Relaxed structures from a DFT study of the etch step (*Si)GeBr3 + HF(g) → *SiH + GeBr3F(g) (HF breaking the last Ge-Si back bond) on Si(111), with one H on each top Si atom

They can include metastable forms and reference structures, such as a clean host or a free molecule. Learned potentials proposed many of the starting structures, and made any amorphous part.

A slab (3 Br, 1 Ge, 17 H and 54 Si atoms), relaxed in r2SCAN+rVV10 with the first 27 atoms held:
75
Lattice="11.531 0 0 -5.7655 9.9861 0 0 0 25" pbc="T T F"
H 1.922 1.11 6
H 5.765 1.11 6
H 9.609 1.11 6
H 0 4.438 6
H 3.844 4.438 6
H 7.687 4.438 6
H -1.922 7.767 6
H 1.922 7.767 6
H 5.766 7.767 6
Si 1.922 1.11 7.496
Si 5.765 1.11 7.496
Si 9.609 1.11 7.496
Si 0 4.438 7.496
Si 3.844 4.438 7.496
Si 7.687 4.438 7.496
Si -1.922 7.767 7.496
Si 1.922 7.767 7.496
Si 5.766 7.767 7.496
Si 0 0 8.28
Si 3.844 0 8.28
Si 7.687 0 8.28
Si -1.922 3.329 8.28
Si 1.922 3.329 8.28
Si 5.766 3.329 8.28
Si -3.844 6.657 8.28
Si 0 6.657 8.28
Si 3.844 6.657 8.28
Si 3.844 0.006 10.623
Si 7.692 0.002 10.629
Si 11.527 0.002 10.629
Si 1.922 3.328 10.637
Si 5.767 3.328 10.637
Si 9.61 3.324 10.629
Si 0.006 6.654 10.623
Si 3.844 6.658 10.637
Si 7.682 6.654 10.623
Si 0.001 2.218 11.427
Si 3.845 2.222 11.433
Si 7.689 2.218 11.427
Si -1.921 5.549 11.387
Si 1.926 5.545 11.433
Si 5.763 5.545 11.433
Si -3.841 8.875 11.387
Si -0.001 8.875 11.387
Si 3.844 8.876 11.427
Si -1.921 5.556 13.721
Si -3.835 8.872 13.721
Si -0.007 8.871 13.721
Si 0.001 2.218 13.783
Si 3.845 2.194 13.8
Si 7.69 2.217 13.783
Si 1.901 5.559 13.8
Si 5.788 5.558 13.8
Si 3.845 8.876 13.783
Si 1.913 1.08 14.531
Si 5.779 1.08 14.531
Si 9.611 1.108 14.545
Si -0.029 4.442 14.531
Si 3.845 4.437 14.51
Si 7.719 4.441 14.531
Si -1.921 7.766 14.5
Si 1.904 7.789 14.531
Si 5.786 7.789 14.531
H 1.912 0.994 16.018
H 5.779 0.992 16.018
H 9.612 1.108 16.04
H -0.104 4.485 16.018
H 7.794 4.484 16.018
H -1.92 7.766 15.995
H 1.829 7.832 16.018
H 5.862 7.832 16.018
Ge 3.846 4.437 16.929
Br 2.007 3.379 17.862
Br 5.681 3.374 17.861
Br 3.848 6.558 17.861

A slab (3 Br, 1 Ge, 17 H and 54 Si atoms), relaxed in r2SCAN+rVV10 with the first 27 atoms held:
75
Lattice="11.531 0 0 -5.7655 9.9861 0 0 0 25" pbc="T T F"
H 1.922 1.11 6
H 5.765 1.11 6
H 9.609 1.11 6
H 0 4.438 6
H 3.844 4.438 6
H 7.687 4.438 6
H -1.922 7.767 6
H 1.922 7.767 6
H 5.766 7.767 6
Si 1.922 1.11 7.496
Si 5.765 1.11 7.496
Si 9.609 1.11 7.496
Si 0 4.438 7.496
Si 3.844 4.438 7.496
Si 7.687 4.438 7.496
Si -1.922 7.767 7.496
Si 1.922 7.767 7.496
Si 5.766 7.767 7.496
Si 0 0 8.28
Si 3.844 0 8.28
Si 7.687 0 8.28
Si -1.922 3.329 8.28
Si 1.922 3.329 8.28
Si 5.766 3.329 8.28
Si -3.844 6.657 8.28
Si 0 6.657 8.28
Si 3.844 6.657 8.28
Si 0 0 10.623
Si 3.844 0.007 10.63
Si 7.686 0.001 10.623
Si -1.922 3.331 10.622
Si 1.926 3.331 10.636
Si 5.763 3.332 10.635
Si 0.004 6.655 10.629
Si 3.843 6.655 10.636
Si 7.683 6.657 10.63
Si -0.001 2.22 11.402
Si 3.845 2.224 11.442
Si 7.689 2.219 11.403
Si -1.922 5.55 11.406
Si 1.926 5.547 11.441
Si 5.763 5.546 11.442
Si -3.842 8.877 11.406
Si -0.001 8.876 11.403
Si 3.844 8.88 11.403
Si -0.004 2.217 13.744
Si 7.694 2.218 13.745
Si -1.921 5.553 13.749
Si -3.84 8.876 13.749
Si -0.003 8.876 13.747
Si 3.842 8.884 13.747
Si 3.846 2.199 13.814
Si 1.903 5.561 13.812
Si 5.786 5.562 13.813
Si 1.899 1.098 14.532
Si 5.793 1.097 14.532
Si 9.611 1.111 14.519
Si -0.023 4.423 14.531
Si 3.845 4.441 14.528
Si 7.712 4.425 14.533
Si -1.92 7.769 14.524
Si 1.921 7.796 14.531
Si 5.765 7.798 14.532
H 1.84 1.068 16.021
H 5.852 1.063 16.02
H 9.612 1.114 16.014
H -0.078 4.391 16.02
H 7.768 4.39 16.023
H -1.917 7.769 16.019
H 1.919 7.857 16.019
H 5.764 7.863 16.02
Ge 3.844 4.44 16.97
Br 3.849 2.328 17.923
Br 2.014 5.494 17.924
Br 5.671 5.5 17.925

A slab (3 Br, 1 Ge, 17 H and 54 Si atoms), relaxed in r2SCAN+rVV10 with the first 27 atoms held:
75
Lattice="11.531 0 0 -5.7655 9.9861 0 0 0 27.5" pbc="T T F"
H 1.922 1.11 6
H 5.765 1.11 6
H 9.609 1.11 6
H 0 4.438 6
H 3.844 4.438 6
H 7.687 4.438 6
H -1.922 7.767 6
H 1.922 7.767 6
H 5.766 7.767 6
Si 1.922 1.11 7.496
Si 5.765 1.11 7.496
Si 9.609 1.11 7.496
Si 0 4.438 7.496
Si 3.844 4.438 7.496
Si 7.687 4.438 7.496
Si -1.922 7.767 7.496
Si 1.922 7.767 7.496
Si 5.766 7.767 7.496
Si 0 0 8.28
Si 3.844 0 8.28
Si 7.687 0 8.28
Si -1.922 3.329 8.28
Si 1.922 3.329 8.28
Si 5.766 3.329 8.28
Si -3.844 6.657 8.28
Si 0 6.657 8.28
Si 3.844 6.657 8.28
Si 3.844 0.007 10.622
Si 7.692 0.003 10.629
Si 11.527 0.002 10.628
Si 1.922 3.327 10.637
Si 5.767 3.329 10.637
Si 9.611 3.324 10.628
Si 0.006 6.654 10.622
Si 3.844 6.658 10.637
Si 7.683 6.654 10.623
Si 0.001 2.219 11.426
Si 3.844 2.223 11.433
Si 7.689 2.218 11.428
Si -1.92 5.549 11.386
Si 1.927 5.545 11.434
Si 5.764 5.545 11.433
Si -3.842 8.875 11.386
Si 0 8.876 11.384
Si 3.845 8.877 11.428
Si -1.921 5.556 13.721
Si -3.835 8.872 13.721
Si -0.005 8.872 13.719
Si 0.002 2.218 13.782
Si 3.846 2.194 13.802
Si 7.69 2.219 13.782
Si 1.903 5.56 13.8
Si 5.789 5.561 13.801
Si 3.845 8.876 13.784
Si 1.914 1.081 14.533
Si 5.779 1.079 14.531
Si 9.612 1.109 14.544
Si -0.029 4.442 14.531
Si 3.845 4.438 14.509
Si 7.719 4.443 14.532
Si -1.919 7.767 14.499
Si 1.904 7.79 14.532
Si 5.788 7.791 14.533
H 1.914 0.992 16.02
H 5.782 0.989 16.018
H 9.611 1.109 16.039
H -0.105 4.487 16.018
H 7.796 4.484 16.019
H -1.918 7.768 15.993
H 1.827 7.83 16.018
H 5.865 7.838 16.019
Ge 3.845 4.438 16.926
Br 2.008 3.381 17.86
Br 5.679 3.373 17.862
Br 3.848 6.558 17.863

A slab (3 Br, 1 F, 1 Ge, 18 H and 54 Si atoms), relaxed in r2SCAN+rVV10 with the first 27 atoms held:
77
Lattice="11.531 0 0 -5.7655 9.9861 0 0 0 27.5" pbc="T T F"
H 1.922 1.11 6
H 5.765 1.11 6
H 9.609 1.11 6
H 0 4.438 6
H 3.844 4.438 6
H 7.687 4.438 6
H -1.922 7.767 6
H 1.922 7.767 6
H 5.766 7.767 6
Si 1.922 1.11 7.496
Si 5.765 1.11 7.496
Si 9.609 1.11 7.496
Si 0 4.438 7.496
Si 3.844 4.438 7.496
Si 7.687 4.438 7.496
Si -1.922 7.767 7.496
Si 1.922 7.767 7.496
Si 5.766 7.767 7.496
Si 0 0 8.28
Si 3.844 0 8.28
Si 7.687 0 8.28
Si -1.922 3.329 8.28
Si 1.922 3.329 8.28
Si 5.766 3.329 8.28
Si -3.844 6.657 8.28
Si 0 6.657 8.28
Si 3.844 6.657 8.28
Si 3.847 0.006 10.624
Si 7.691 0.001 10.628
Si 1.922 3.329 10.637
Si 5.768 3.328 10.637
Si 9.608 3.325 10.628
Si 0.004 6.653 10.625
Si 3.841 6.656 10.638
Si 7.682 6.656 10.624
Si 5.764 9.984 10.624
Si 0.001 2.214 11.414
Si 3.846 2.223 11.433
Si 7.689 2.217 11.427
Si -1.924 5.549 11.391
Si 1.923 5.545 11.441
Si 5.762 5.547 11.431
Si -3.838 8.878 11.389
Si 0.001 8.873 11.393
Si 3.846 8.876 11.422
Si -1.927 5.558 13.727
Si -3.825 8.874 13.725
Si -0.004 8.866 13.73
Si -0.001 2.211 13.762
Si 3.849 2.193 13.801
Si 7.69 2.216 13.782
Si 1.891 5.563 13.814
Si 5.79 5.563 13.798
Si 3.846 8.874 13.774
Si 1.912 1.087 14.529
Si 5.781 1.076 14.532
Si 9.614 1.105 14.537
Si -0.041 4.426 14.52
Si 3.843 4.441 14.499
Si 7.714 4.438 14.535
Si -1.917 7.764 14.517
Si 1.911 7.795 14.544
Si 5.791 7.796 14.524
H 1.904 1.024 16.019
H 5.784 0.991 16.018
H 9.623 1.108 16.032
H -0.147 4.41 16.001
H 7.777 4.477 16.023
H -1.925 7.767 16.009
H 5.868 7.844 16.01
H 1.863 7.856 16.029
Ge 3.87 4.473 16.921
F 0.282 6.4 17.602
H 0.775 5.637 17.815
Br 5.616 3.312 17.89
Br 1.952 3.528 17.896
Br 3.937 6.584 17.862

A slab (3 Br, 1 F, 1 Ge, 18 H and 54 Si atoms), relaxed in r2SCAN+rVV10 with the first 27 atoms held:
77
Lattice="11.531 0 0 -5.7655 9.9861 0 0 0 27.5" pbc="T T F"
H 1.922 1.11 6
H 5.765 1.11 6
H 9.609 1.11 6
H 0 4.438 6
H 3.844 4.438 6
H 7.687 4.438 6
H -1.922 7.767 6
H 1.922 7.767 6
H 5.766 7.767 6
Si 1.922 1.11 7.496
Si 5.765 1.11 7.496
Si 9.609 1.11 7.496
Si 0 4.438 7.496
Si 3.844 4.438 7.496
Si 7.687 4.438 7.496
Si -1.922 7.767 7.496
Si 1.922 7.767 7.496
Si 5.766 7.767 7.496
Si 0 0 8.28
Si 3.844 0 8.28
Si 7.687 0 8.28
Si -1.922 3.329 8.28
Si 1.922 3.329 8.28
Si 5.766 3.329 8.28
Si -3.844 6.657 8.28
Si 0 6.657 8.28
Si 3.844 6.657 8.28
Si 0.002 0.002 10.624
Si 3.843 0.004 10.629
Si -1.919 3.327 10.625
Si 1.922 3.33 10.637
Si 5.764 3.328 10.636
Si 7.683 6.65 10.627
Si 0.005 6.657 10.629
Si 3.845 6.654 10.636
Si 1.922 9.985 10.623
Si 0 2.218 11.418
Si 3.843 2.223 11.437
Si 7.691 2.217 11.405
Si -1.92 5.548 11.4
Si 1.926 5.547 11.438
Si 5.763 5.543 11.441
Si -3.843 8.869 11.394
Si -0.002 8.878 11.404
Si 3.846 8.878 11.403
Si 7.699 2.212 13.749
Si -1.917 5.551 13.741
Si -3.84 8.863 13.732
Si -0.006 8.878 13.748
Si 3.848 8.886 13.746
Si -0.003 2.217 13.768
Si 3.842 2.192 13.807
Si 1.897 5.565 13.808
Si 5.789 5.554 13.814
Si 1.901 1.078 14.519
Si 5.791 1.101 14.533
Si 9.612 1.107 14.535
Si -0.023 4.429 14.542
Si 3.838 4.437 14.515
Si 7.72 4.42 14.528
Si -1.922 7.764 14.517
Si 1.924 7.802 14.525
Si 5.766 7.791 14.53
H 1.874 0.994 16.002
H 5.833 1.075 16.024
H 9.6 1.1 16.027
H -0.08 4.427 16.028
H 7.788 4.39 16.015
H -1.928 7.765 16.012
H 1.922 7.876 16.012
H 5.773 7.852 16.02
Ge 3.822 4.47 16.959
F 0.361 2.339 17.65
Br 3.671 2.343 17.949
H 1.268 2.378 17.865
Br 5.706 5.383 17.937
Br 2.045 5.593 17.924

A slab (3 Br, 1 F, 1 Ge, 18 H and 54 Si atoms), relaxed in r2SCAN+rVV10 with the first 27 atoms held:
77
Lattice="11.531 0 0 -5.7655 9.9861 0 0 0 27.5" pbc="T T F"
H 1.922 1.11 6
H 5.765 1.11 6
H 9.609 1.11 6
H 0 4.438 6
H 3.844 4.438 6
H 7.687 4.438 6
H -1.922 7.767 6
H 1.922 7.767 6
H 5.766 7.767 6
Si 1.922 1.11 7.496
Si 5.765 1.11 7.496
Si 9.609 1.11 7.496
Si 0 4.438 7.496
Si 3.844 4.438 7.496
Si 7.687 4.438 7.496
Si -1.922 7.767 7.496
Si 1.922 7.767 7.496
Si 5.766 7.767 7.496
Si 0 0 8.28
Si 3.844 0 8.28
Si 7.687 0 8.28
Si -1.922 3.329 8.28
Si 1.922 3.329 8.28
Si 5.766 3.329 8.28
Si -3.844 6.657 8.28
Si 0 6.657 8.28
Si 3.844 6.657 8.28
Si -0.003 0.006 10.63
Si 3.841 0.005 10.623
Si 7.691 0.004 10.628
Si 1.919 3.327 10.637
Si 5.767 3.327 10.638
Si 9.61 3.325 10.63
Si 0.005 6.657 10.621
Si 3.85 6.66 10.632
Si 7.683 6.653 10.625
Si -0.001 2.221 11.438
Si 3.843 2.222 11.432
Si 7.689 2.219 11.433
Si -1.919 5.55 11.39
Si 1.931 5.55 11.415
Si 5.764 5.543 11.438
Si -3.845 8.873 11.39
Si -0.002 8.879 11.385
Si 3.845 8.877 11.422
Si -1.92 5.559 13.726
Si -3.841 8.866 13.726
Si -0.011 8.878 13.719
Si -0.004 2.22 13.8
Si 3.842 2.189 13.799
Si 7.693 2.218 13.79
Si 1.907 5.571 13.772
Si 5.791 5.553 13.81
Si 3.845 8.88 13.773
Si 1.91 1.075 14.532
Si 5.778 1.085 14.535
Si 3.833 4.435 14.499
Si 7.727 4.44 14.544
Si -0.012 4.457 14.517
Si -1.921 7.769 14.503
Si 1.903 7.795 14.518
Si 5.777 7.785 14.535
Si 9.608 1.102 14.559
H 1.915 0.985 16.019
H 5.773 0.997 16.022
H 9.599 1.069 16.049
H 7.813 4.489 16.028
H -0.022 4.565 16.001
H -1.917 7.77 15.997
H 1.827 7.831 16.004
H 5.838 7.829 16.024
Ge 3.829 4.434 16.923
F -1.279 3.061 17.667
H -0.386 3.316 17.685
Br 5.706 3.448 17.84
Br 2.078 3.249 17.947
Br 3.724 6.536 17.88

A slab (3 Br, 1 F, 1 Ge, 18 H and 54 Si atoms), relaxed in r2SCAN+rVV10 with the first 27 atoms held:
77
Lattice="11.531 0 0 -5.7655 9.9861 0 0 0 27.5" pbc="T T F"
H 1.922 1.11 6
H 5.765 1.11 6
H 9.609 1.11 6
H 0 4.438 6
H 3.844 4.438 6
H 7.687 4.438 6
H -1.922 7.767 6
H 1.922 7.767 6
H 5.766 7.767 6
Si 1.922 1.11 7.496
Si 5.765 1.11 7.496
Si 9.609 1.11 7.496
Si 0 4.438 7.496
Si 3.844 4.438 7.496
Si 7.687 4.438 7.496
Si -1.922 7.767 7.496
Si 1.922 7.767 7.496
Si 5.766 7.767 7.496
Si 0 0 8.28
Si 3.844 0 8.28
Si 7.687 0 8.28
Si -1.922 3.329 8.28
Si 1.922 3.329 8.28
Si 5.766 3.329 8.28
Si -3.844 6.657 8.28
Si 0 6.657 8.28
Si 3.844 6.657 8.28
Si 0.001 0.002 10.625
Si 3.845 0.003 10.629
Si 7.687 0 10.623
Si -1.919 3.329 10.623
Si 1.924 3.327 10.637
Si 5.764 3.33 10.636
Si 0.004 6.654 10.628
Si 3.844 6.656 10.636
Si 7.68 6.657 10.626
Si 0 2.218 11.417
Si 3.846 2.22 11.439
Si 7.692 2.219 11.403
Si 1.927 5.545 11.437
Si 5.762 5.545 11.44
Si -1.926 5.551 11.394
Si -3.842 8.876 11.401
Si 0.001 8.873 11.404
Si 3.844 8.879 11.406
Si 7.7 2.215 13.746
Si -1.93 5.557 13.733
Si -3.839 8.878 13.743
Si -0.001 8.869 13.747
Si 3.844 8.887 13.75
Si -0.003 2.216 13.766
Si 3.847 2.187 13.81
Si 1.899 5.558 13.807
Si 5.786 5.561 13.812
Si 1.903 1.093 14.543
Si 5.8 1.091 14.526
Si 9.612 1.11 14.535
Si -0.035 4.434 14.519
Si 3.843 4.432 14.514
Si 7.712 4.423 14.53
Si -1.923 7.767 14.518
Si 1.928 7.79 14.533
Si 5.767 7.799 14.528
H 1.864 1.044 16.029
H 5.863 1.052 16.013
H 9.603 1.105 16.027
H -0.12 4.449 16.001
H 7.768 4.398 16.019
H -1.923 7.76 16.012
H 1.925 7.841 16.024
H 5.772 7.865 16.015
Ge 3.863 4.4 16.957
F 0.279 2.484 17.67
Br 3.931 2.297 17.918
H 0.789 3.235 17.883
Br 1.953 5.346 17.946
Br 5.608 5.557 17.936

A molecule (3 Br, 1 F and 1 Ge atoms), relaxed in r2SCAN+rVV10:
5
pbc="F F F"
Ge -0.029 -0.017 -0.04
Br 1.98 -1.046 -0.205
Br 0.152 2.229 -0.258
Br -1.122 -0.596 1.856
F -0.982 -0.57 -1.353
